Relaxed surfaces of Sc3SeS3 (I4132)

Miller indices refer to the conventional cell with roughly a = 10.6 Å. A slab's termination, or an adsorbate's site, needn't be the most stable one. Unless it was free, the lattice is the bulk crystal's, which may come from another functional.

A (100) slab with O added as an adsorbate (OS24Sc24Se8), relaxed in RPBE with the first 28 atoms held:
57
Lattice="10.7267 0 0 0 10.7267 0 0 0 23.182" pbc="T T F"
S 6.716 1.554 6.005
S 4.01 3.809 6.005
Se 1.292 1.36 6.161
Se 9.435 4.003 6.161
S 6.843 6.526 6.285
S 1.233 6.693 6.319
S 9.494 9.397 6.319
S 3.884 9.564 6.285
Sc 9.179 1.254 6.53
Sc 1.548 4.109 6.53
Sc 9.339 6.787 6.489
Sc 1.388 9.303 6.489
Sc 4.199 1.34 6.555
Sc 6.528 4.024 6.555
Sc 6.575 6.724 8.805
Sc 4.151 9.366 8.805
S 3.959 1.27 9.03
S 9.44 1.333 9.001
Sc 1.349 1.453 9.032
Sc 9.378 3.91 9.032
S 1.287 4.031 9.001
S 6.768 4.094 9.03
Sc 1.463 6.619 8.997
S 4.02 6.762 9.035
S 6.707 9.328 9.035
Sc 9.264 9.471 8.997
Se 9.393 6.697 9.097
Se 1.334 9.393 9.097
Sc 4.017 1.384 11.627
Sc 6.711 3.977 11.627
Sc 3.875 6.564 11.608
S 1.306 6.772 11.605
S 9.422 9.316 11.605
Sc 6.852 9.524 11.608
S 1.412 1.233 11.686
S 6.659 1.4 11.651
S 4.069 3.962 11.651
S 9.316 4.129 11.685
Se 6.676 6.734 11.703
Se 4.051 9.354 11.703
Sc 9.445 6.738 11.997
Sc 1.283 9.35 11.997
Sc 6.919 1.353 14.122
Sc 3.814 4.008 14.123
S 3.898 6.521 14.109
S 6.833 9.566 14.11
Sc 1.158 1.309 14.18
Sc 9.575 4.051 14.179
Se 4.117 1.309 14.525
Se 6.614 4.051 14.525
S 9.13 6.526 14.472
S 1.6 9.56 14.472
S 9.373 1.592 14.708
S 1.359 3.769 14.708
Sc 6.469 6.987 14.724
Sc 4.262 9.098 14.726
O 5.366 8.042 15.912

A (100) slab with CO added as an adsorbate (COS24Sc24Se8), relaxed in RPBE with the first 28 atoms held:
58
Lattice="10.7267 0 0 0 10.7267 0 0 0 23.182" pbc="T T F"
S 6.716 1.554 6.005
S 4.01 3.809 6.005
Se 1.292 1.36 6.161
Se 9.435 4.003 6.161
S 6.843 6.526 6.285
S 1.233 6.693 6.319
S 9.494 9.397 6.319
S 3.884 9.564 6.285
Sc 9.179 1.254 6.53
Sc 1.548 4.109 6.53
Sc 9.339 6.787 6.489
Sc 1.388 9.303 6.489
Sc 4.199 1.34 6.555
Sc 6.528 4.024 6.555
Sc 6.575 6.724 8.805
Sc 4.151 9.366 8.805
S 3.959 1.27 9.03
S 9.44 1.333 9.001
Sc 1.349 1.453 9.032
Sc 9.378 3.91 9.032
S 1.287 4.031 9.001
S 6.768 4.094 9.03
Sc 1.463 6.619 8.997
S 4.02 6.762 9.035
S 6.707 9.328 9.035
Sc 9.264 9.471 8.997
Se 9.393 6.697 9.097
Se 1.334 9.393 9.097
Sc 4.024 1.459 11.648
Se 6.702 6.699 11.595
S 1.341 6.768 11.631
S 9.382 9.321 11.642
Se 4.027 9.392 11.585
S 1.412 1.269 11.651
S 6.65 1.333 11.672
Sc 6.708 3.924 11.662
S 4.077 4.034 11.684
S 9.319 4.09 11.651
Sc 3.913 6.616 11.687
Sc 6.824 9.458 11.691
Sc 9.499 6.714 11.894
Sc 1.207 9.366 11.878
Sc 1.17 1.337 14.128
Sc 6.918 1.254 14.139
Sc 9.572 4.018 14.129
Sc 3.816 4.117 14.155
Sc 3.978 9.303 14.193
S 4.099 6.694 14.342
Sc 6.753 6.783 14.306
S 6.59 9.431 14.346
S 9.289 6.511 14.395
S 1.482 9.562 14.394
Se 4.067 1.362 14.509
Se 6.659 3.973 14.505
S 9.384 1.546 14.67
S 1.358 3.803 14.685
C 6.715 6.852 16.644
O 6.711 6.892 17.791

A (100) slab with CO added as an adsorbate (COS24Sc24Se8), relaxed in RPBE with the first 28 atoms held:
58
Lattice="10.7267 0 0 0 10.7267 0 0 0 23.182" pbc="T T F"
S 6.716 1.554 6.005
S 4.01 3.809 6.005
Se 1.292 1.36 6.161
Se 9.435 4.003 6.161
S 6.843 6.526 6.285
S 1.233 6.693 6.319
S 9.494 9.397 6.319
S 3.884 9.564 6.285
Sc 9.179 1.254 6.53
Sc 1.548 4.109 6.53
Sc 9.339 6.787 6.489
Sc 1.388 9.303 6.489
Sc 4.199 1.34 6.555
Sc 6.528 4.024 6.555
Sc 6.575 6.724 8.805
Sc 4.151 9.366 8.805
S 3.959 1.27 9.03
S 9.44 1.333 9.001
Sc 1.349 1.453 9.032
Sc 9.378 3.91 9.032
S 1.287 4.031 9.001
S 6.768 4.094 9.03
Sc 1.463 6.619 8.997
S 4.02 6.762 9.035
S 6.707 9.328 9.035
Sc 9.264 9.471 8.997
Se 9.393 6.697 9.097
Se 1.334 9.393 9.097
Sc 4.015 1.403 11.629
Sc 6.716 3.942 11.635
Sc 3.887 6.574 11.639
Se 6.687 6.712 11.644
S 1.324 6.773 11.611
S 9.409 9.311 11.612
S 1.413 1.249 11.67
S 6.656 1.367 11.656
S 4.076 3.986 11.672
S 9.317 4.107 11.669
Se 4.042 9.37 11.657
Sc 6.85 9.501 11.651
Sc 9.479 6.719 11.955
Sc 1.257 9.363 11.956
Sc 6.904 1.31 14.135
Sc 1.149 1.312 14.165
Sc 3.833 4.038 14.151
Sc 9.581 4.041 14.163
S 3.939 6.574 14.189
S 6.78 9.509 14.201
S 9.19 6.522 14.414
S 1.539 9.555 14.415
Se 4.095 1.329 14.492
Se 6.643 4.019 14.495
Sc 6.551 6.908 14.49
Sc 4.173 9.171 14.547
S 9.373 1.574 14.686
S 1.364 3.777 14.688
C 5.453 7.908 16.108
O 4.696 8.673 16.68

A (100) slab with OH added as an adsorbate (HOS24Sc24Se8), relaxed in RPBE with the first 28 atoms held:
58
Lattice="10.7267 0 0 0 10.7267 0 0 0 23.182" pbc="T T F"
S 6.716 1.554 6.005
S 4.01 3.809 6.005
Se 1.292 1.36 6.161
Se 9.435 4.003 6.161
S 6.843 6.526 6.285
S 1.233 6.693 6.319
S 9.494 9.397 6.319
S 3.884 9.564 6.285
Sc 9.179 1.254 6.53
Sc 1.548 4.109 6.53
Sc 9.339 6.787 6.489
Sc 1.388 9.303 6.489
Sc 4.199 1.34 6.555
Sc 6.528 4.024 6.555
Sc 6.575 6.724 8.805
Sc 4.151 9.366 8.805
S 3.959 1.27 9.03
S 9.44 1.333 9.001
Sc 1.349 1.453 9.032
Sc 9.378 3.91 9.032
S 1.287 4.031 9.001
S 6.768 4.094 9.03
Sc 1.463 6.619 8.997
S 4.02 6.762 9.035
S 6.707 9.328 9.035
Sc 9.264 9.471 8.997
Se 9.393 6.697 9.097
Se 1.334 9.393 9.097
Sc 4.008 1.454 11.648
Sc 6.711 3.939 11.622
S 9.321 4.081 11.649
S 1.335 6.768 11.624
S 9.373 9.313 11.642
Se 4.021 9.392 11.581
S 1.4 1.27 11.651
S 6.645 1.336 11.699
S 4.076 4.026 11.682
Sc 3.911 6.61 11.681
Se 6.698 6.7 11.676
Sc 6.828 9.453 11.652
Sc 9.483 6.705 11.908
Sc 1.2 9.367 11.869
Sc 1.178 1.329 14.128
Sc 9.574 4.004 14.128
Sc 6.924 1.259 14.161
Sc 3.813 4.117 14.153
Sc 3.96 9.29 14.188
S 4.126 6.693 14.314
S 6.569 9.44 14.307
S 9.319 6.493 14.39
S 1.469 9.555 14.39
Se 4.062 1.358 14.505
Se 6.657 3.963 14.47
S 9.38 1.534 14.676
S 1.356 3.794 14.687
Sc 6.797 6.798 14.795
O 6.757 6.857 16.665
H 7.32 6.967 17.441

A (100) slab with OH added as an adsorbate (HOS24Sc24Se8), relaxed in RPBE with the first 28 atoms held:
58
Lattice="10.7267 0 0 0 10.7267 0 0 0 23.182" pbc="T T F"
S 6.716 1.554 6.005
S 4.01 3.809 6.005
Se 1.292 1.36 6.161
Se 9.435 4.003 6.161
S 6.843 6.526 6.285
S 1.233 6.693 6.319
S 9.494 9.397 6.319
S 3.884 9.564 6.285
Sc 9.179 1.254 6.53
Sc 1.548 4.109 6.53
Sc 9.339 6.787 6.489
Sc 1.388 9.303 6.489
Sc 4.199 1.34 6.555
Sc 6.528 4.024 6.555
Sc 6.575 6.724 8.805
Sc 4.151 9.366 8.805
S 3.959 1.27 9.03
S 9.44 1.333 9.001
Sc 1.349 1.453 9.032
Sc 9.378 3.91 9.032
S 1.287 4.031 9.001
S 6.768 4.094 9.03
Sc 1.463 6.619 8.997
S 4.02 6.762 9.035
S 6.707 9.328 9.035
Sc 9.264 9.471 8.997
Se 9.393 6.697 9.097
Se 1.334 9.393 9.097
Sc 4.024 1.401 11.631
S 6.66 1.387 11.627
S 4.065 3.976 11.638
Sc 6.701 3.963 11.627
Sc 3.873 6.567 11.621
S 1.308 6.763 11.613
S 9.418 9.325 11.612
Sc 6.851 9.522 11.623
S 1.414 1.239 11.675
S 9.312 4.123 11.675
Se 6.673 6.731 11.692
Se 4.054 9.358 11.694
Sc 9.457 6.74 11.945
Sc 1.269 9.348 11.948
Sc 6.906 1.36 14.095
Sc 3.824 4.004 14.11
Sc 1.157 1.315 14.158
Sc 9.575 4.048 14.158
S 3.916 6.537 14.156
S 6.821 9.564 14.157
S 9.121 6.543 14.437
S 1.603 9.547 14.437
Se 4.115 1.295 14.532
Se 6.616 4.063 14.529
Sc 6.537 6.925 14.5
Sc 4.183 9.116 14.5
S 9.374 1.591 14.69
S 1.355 3.774 14.688
O 5.369 7.997 16.012
H 5.94 8.593 16.53
